Relaxed structures: Fm-3m PbTe(100) on I41/amd ZrSiO4(110)

4 cells of PbTe(100) on 3 of ZrSiO4(110), with [01-1] along [1-10]; the film is strained by +1.5% and −2.4% in the plane and +0.2% along its normal. The learned potential PET-MAD placed the film on the substrate, for up to three pairs of terminations. DFT then relaxed up to 6 Å on each side of the interface, with the rest of the substrate held and the rest of the film rigid, and the same atoms of each slab alone.

The interface (96 O, 28 Pb, 24 Si, 28 Te and 24 Zr atoms), relaxed in r2SCAN+rVV10:
200
Lattice="-7.8639 5.0422 0 -0.9175 -10.0844 0 0 0 53.76" pbc="T T F"
O -1.866 -6.146 6.644
O -4.182 -1.104 6.644
O -6.497 3.938 6.644
O -2.27 -8.991 6.658
O -4.586 -3.949 6.658
O -6.901 1.093 6.658
Si -2.075 -7.565 7.447
Si -4.39 -2.522 7.447
Si -6.706 2.52 7.447
Zr -6.01 -5.044 7.689
Zr -0.462 -5.044 7.689
Zr -2.777 -0.002 7.689
O -3.428 -7.848 8.389
O -0.733 -7.268 8.404
O -5.744 -2.806 8.389
O -3.048 -2.226 8.404
O -8.059 2.237 8.389
O -5.364 2.816 8.404
O -4.563 -5.456 9.099
O -7.46 -4.624 9.09
O -1.912 -4.624 9.09
O -6.878 -0.414 9.099
O -1.33 -0.414 9.099
O -4.227 0.418 9.09
Si -3.234 -5.042 9.946
Zr -7.165 -2.52 9.918
Zr -1.617 -2.52 9.918
Si -5.55 0.001 9.946
Si -0.001 0.001 9.946
Zr -3.932 2.522 9.918
O -1.053 -8.723 10.806
O -3.094 -6.405 10.801
O -3.369 -3.68 10.806
O -5.409 -1.363 10.801
O -5.684 1.362 10.806
O -7.724 3.679 10.801
O -5.868 -6.407 11.401
O -6.145 -3.678 11.399
O -0.597 -3.678 11.399
O -8.183 -1.365 11.401
O -2.635 -1.365 11.401
O -2.912 1.364 11.399
Zr -2.075 -7.563 12.267
Si -6.007 -5.042 12.267
Si -0.459 -5.042 12.267
Zr -4.391 -2.521 12.267
Si -2.774 0 12.267
Zr -6.706 2.521 12.267
O -7.311 -5.481 13.128
O -1.763 -5.481 13.128
O -4.703 -4.604 13.128
O -4.078 -0.438 13.128
O -7.018 0.438 13.128
O -1.47 0.438 13.128
O -3.545 -7.125 13.741
O -8.469 -2.959 13.741
O -2.921 -2.96 13.741
O -5.861 -2.083 13.741
O -0.312 -2.083 13.741
O -5.236 2.083 13.741
Zr -3.233 -5.042 14.602
Si -7.165 -2.521 14.602
Si -1.616 -2.521 14.602
Zr -5.548 0 14.602
Zr 0 0 14.602
Si -3.932 2.521 14.602
O -4.995 -6.195 15.463
O -7.019 -3.889 15.463
O -1.471 -3.889 15.463
O -7.311 -1.153 15.463
O -1.762 -1.153 15.463
O -3.786 1.153 15.463
O -1.929 -8.932 16.076
O -2.221 -6.195 16.076
O -4.245 -3.889 16.076
O -4.537 -1.153 16.076
O -6.56 1.153 16.076
O -6.852 3.889 16.076
Si -2.075 -7.563 16.937
Zr -6.007 -5.042 16.937
Zr -0.459 -5.042 16.937
Si -4.391 -2.521 16.937
Zr -2.774 0 16.937
Si -6.706 2.521 16.937
O -3.38 -8.002 17.799
O -0.771 -7.125 17.799
O -5.695 -2.959 17.799
O -3.086 -2.083 17.799
O -8.01 2.083 17.799
O -5.402 2.959 17.799
O -4.537 -5.481 18.411
O -7.477 -4.604 18.411
O -1.929 -4.604 18.411
O -6.853 -0.438 18.411
O -1.304 -0.438 18.411
O -4.244 0.438 18.411
Si -3.233 -5.042 19.273
Zr -7.165 -2.521 19.273
Zr -1.616 -2.521 19.273
Si -5.548 0 19.273
Si 0 0 19.273
Zr -3.932 2.521 19.273
O -1.056 -8.718 20.139
O -3.089 -6.405 20.142
O -3.378 -3.679 20.142
O -5.41 -1.367 20.139
O -5.691 1.365 20.137
O -7.72 3.677 20.138
O -5.859 -6.405 20.74
O -6.143 -3.684 20.745
O -0.607 -3.679 20.739
O -8.186 -1.358 20.743
O -2.626 -1.365 20.734
O -2.921 1.364 20.734
Zr -2.071 -7.558 21.617
Si -6.001 -5.046 21.604
Si -0.465 -5.038 21.602
Zr -4.396 -2.527 21.616
Si -2.773 -0.001 21.585
Zr -6.705 2.521 21.608
O -7.33 -5.467 22.448
O -4.099 -0.435 22.43
O -6.999 0.427 22.443
O -1.45 0.432 22.434
O -1.779 -5.454 22.473
O -4.688 -4.631 22.476
O -3.507 -7.236 23.117
O -8.506 -2.822 23.136
O -2.959 -2.85 23.114
O -5.824 -2.223 23.139
O -0.273 -2.211 23.116
O -5.274 2.213 23.12
Zr -5.541 0.008 23.844
Zr -0.008 -0.011 23.849
Zr -3.231 -5.04 23.896
Si -1.622 -2.506 24.044
Si -3.924 2.502 24.049
Si -7.166 -2.521 24.087
O -1.487 -1.073 24.818
O -4.064 1.065 24.816
O -4.666 -6.192 24.905
O -7.371 -3.945 24.889
O -1.788 -3.899 24.894
O -6.968 -1.09 24.878
Te -6.67 2.587 27.331
Te -1.294 -6.265 27.549
Te -5.083 -3.682 27.508
Pb -4.497 -6.864 27.695
Pb -8.328 -4.303 27.743
Pb -1.957 -3.043 27.702
Pb -6.004 -0.583 27.723
Te -2.722 0.08 27.706
Pb -1.276 -6.24 30.712
Pb -5.123 -3.698 30.698
Pb -2.738 0.079 30.736
Pb -6.673 2.594 30.689
Te -4.435 -6.853 30.817
Te -8.302 -4.345 30.809
Te -1.954 -3.087 30.813
Te -5.939 -0.557 30.787
Pb -4.407 -6.86 34.062
Te -1.228 -6.23 34.062
Pb -8.339 -4.339 34.062
Te -5.16 -3.709 34.062
Pb -1.982 -3.079 34.062
Pb -5.914 -0.558 34.062
Te -2.736 0.073 34.062
Te -6.668 2.594 34.062
Te -4.407 -6.86 37.324
Pb -1.228 -6.23 37.324
Te -8.339 -4.339 37.324
Pb -5.16 -3.709 37.324
Te -1.982 -3.079 37.324
Te -5.914 -0.558 37.324
Pb -2.736 0.073 37.324
Pb -6.668 2.594 37.324
Pb -4.407 -6.86 40.586
Te -1.228 -6.23 40.586
Pb -8.339 -4.339 40.586
Te -5.16 -3.709 40.586
Pb -1.982 -3.079 40.586
Pb -5.914 -0.558 40.586
Te -2.736 0.073 40.586
Te -6.668 2.594 40.586
Te -4.407 -6.874 43.874
Te -8.339 -4.353 43.874
Te -1.982 -3.093 43.874
Te -5.914 -0.572 43.874
Pb -1.226 -6.238 43.974
Pb -5.158 -3.717 43.974
Pb -2.733 0.065 43.974
Pb -6.665 2.586 43.974
Pb -4.415 -6.85 46.946
Pb -8.347 -4.329 46.946
Pb -1.99 -3.068 46.946
Pb -5.922 -0.547 46.946
Te -1.233 -6.236 47.099
Te -5.165 -3.715 47.099
Te -2.741 0.067 47.099
Te -6.673 2.588 47.099

The strained slab of Fm-3m PbTe(100) alone (28 Pb and 28 Te atoms), relaxed in r2SCAN+rVV10:
56
Lattice="-7.8639 5.0422 0 -0.9175 -10.0844 0 0 0 33.6" pbc="T T F"
Te -1.231 -6.237 7.029
Te -5.161 -3.713 7.029
Te -2.738 0.067 7.026
Te -6.67 2.589 7.027
Pb -4.427 -6.834 7.181
Pb -8.356 -4.314 7.179
Pb -1.999 -3.054 7.178
Pb -5.934 -0.531 7.177
Pb -1.232 -6.232 10.158
Pb -5.163 -3.713 10.157
Pb -2.737 0.072 10.157
Pb -6.67 2.594 10.155
Te -4.411 -6.871 10.252
Te -8.343 -4.347 10.253
Te -1.986 -3.087 10.252
Te -5.918 -0.568 10.253
Pb -4.412 -6.853 13.537
Te -1.234 -6.223 13.537
Pb -8.344 -4.332 13.537
Te -5.166 -3.702 13.537
Pb -1.987 -3.071 13.537
Pb -5.919 -0.55 13.537
Te -2.741 0.08 13.537
Te -6.673 2.601 13.537
Te -4.412 -6.853 16.799
Pb -1.234 -6.223 16.799
Te -8.344 -4.332 16.799
Pb -5.166 -3.702 16.799
Te -1.987 -3.071 16.799
Te -5.919 -0.55 16.799
Pb -2.741 0.08 16.799
Pb -6.673 2.601 16.799
Pb -4.412 -6.853 20.061
Te -1.234 -6.223 20.061
Pb -8.344 -4.332 20.061
Te -5.166 -3.702 20.061
Pb -1.987 -3.071 20.061
Pb -5.919 -0.55 20.061
Te -2.741 0.08 20.061
Te -6.673 2.601 20.061
Te -4.412 -6.867 23.349
Te -8.344 -4.346 23.349
Te -1.987 -3.086 23.349
Te -5.919 -0.564 23.349
Pb -1.231 -6.231 23.449
Pb -5.163 -3.71 23.449
Pb -2.738 0.072 23.449
Pb -6.67 2.593 23.449
Pb -4.42 -6.843 26.421
Pb -8.352 -4.322 26.421
Pb -1.995 -3.061 26.421
Pb -5.927 -0.54 26.421
Te -1.239 -6.229 26.574
Te -5.171 -3.708 26.574
Te -2.746 0.074 26.574
Te -6.678 2.595 26.574
